Trigonal FrCu3S2 from first principles

The starting structure is a guess, made by putting other elements into another crystal's structure, with its cell estimated from like compounds, by learned potentials and a fit to DFT's volumes.

How was it computed?
r2SCAN: meta-GGA DFT (our DFT code), gave the structure
HSE06: hybrid DFT (VASP), at the r2SCAN geometry
PBEsol: plane-wave DFT (VASP), relaxed for itself
BLYP+D4+SOC: plane-wave DFT (our DFT code), relaxed for itself

Computing times, on virtual CPUs of a shared AMD EPYC server
Method | k-points | One run
r2SCAN (our DFT code) | 5×5×4 | 29 s on 1 CPU
PBEsol (VASP) | 5×5×4 | not given
BLYP+D4+SOC (our DFT code) | 5×5×4 | 38 s on 2 CPUs
r2SCAN+SOC (our DFT code) | 5×5×4 | 37 s on 1 CPU
TM (VASP) | 5×5×4 | not given
HSE06 (VASP) | 3×3×2 | not given
PBEsol0 (our DFT code) | 3×3×2 | 33 s on 1 CPU
One run is the wall time to compute the 6-atom cell from scratch, at fixed geometry with those k-points, plus any analysis of its bands, orbitals and charges, which differs between methods.

The formation energy's elemental references include the S8 molecule.

Where are the atoms?
The crystal is trigonal (P-3m1). Its primitive cell in POSCAR format:
FrCu3S2
1.0
5.3476 0 0
-2.6738 4.6312 0
0 0 6.8664
S Cu Fr
2 3 1
Direct
0.3333 0.6667 0.2803
0.6667 0.3333 0.7197
0.5 0 0.5
0 0.5 0.5
0.5 0.5 0.5
0 0 0

What does the calculation predict?
Property | r2SCAN | HSE06 | PBEsol | BLYP+D4+SOC
Band gap (eV) | 1.81 | 2.76 | 1.54 | 1.78
Formation energy (eV/atom) | −0.612 | n/a | −0.483 | −0.518
Volume per atom (Å³) | 28.34 | n/a | 27.18 | 27.81
Mean static permittivity | 6.5 | n/a | 7.3 | n/a
Bulk modulus (GPa) | n/a | n/a | 19 | 19
Harmonic-mean electron mass (m_e) | 0.449 | n/a | 0.437 | n/a
Harmonic-mean hole mass (m_e) | 0.70 | n/a | 0.64 | 0.73
Long-wavelength refractive index | 2.17 | n/a | 2.31 | n/a
Shear modulus (GPa) | n/a | n/a | 9 | 9

In r2SCAN the gap is indirect; the valence edge is mainly Cu d and S p; the conduction edge is mainly Cu p and Fr d.

What is known of its stability?
At 0 K, r2SCAN finds no imaginary vibration at the zone centre.